Relaxed structures: P-3m1 CaI2(0001) on R3m InSe(0001)

3 cells of CaI2(0001) on 4 of InSe(0001), with [01-10] along [1-210]; the film is strained by +3.8% and +3.8% in the plane and −3.3% along its normal. The learned potential PET-MAD placed the film on the substrate, for up to three pairs of terminations. DFT then relaxed up to 6 Å on each side of the interface, with the rest of the substrate held and the rest of the film rigid, and the same atoms of each slab alone.

The strained slab of P-3m1 CaI2(0001) alone (9 Ca and 18 I atoms), relaxed in r2SCAN+rVV10:
27
Lattice="8.044 0 0 -4.022 6.9663 0 0 0 30.24" pbc="T T F"
I 1.976 0.042 6.707
I 5.997 2.364 6.707
I 1.975 4.686 6.707
Ca 7.339 0.041 8.396
Ca 3.317 2.363 8.396
Ca -0.705 4.685 8.396
I 4.658 0.042 10.094
I 0.636 2.365 10.094
I 4.658 4.687 10.094
I 1.973 0.039 13.411
I 5.995 2.361 13.411
I 1.973 4.684 13.411
Ca 7.337 0.039 15.119
Ca 3.315 2.361 15.119
Ca -0.707 4.683 15.119
I 4.656 0.04 16.821
I 0.634 2.362 16.821
I 4.656 4.684 16.821
I 1.973 0.037 20.155
I 5.995 2.36 20.155
I 1.973 4.682 20.155
Ca 7.339 0.035 21.852
Ca 3.317 2.357 21.852
Ca -0.705 4.679 21.852
I 4.658 0.037 23.534
I 0.636 2.36 23.534
I 4.658 4.682 23.534
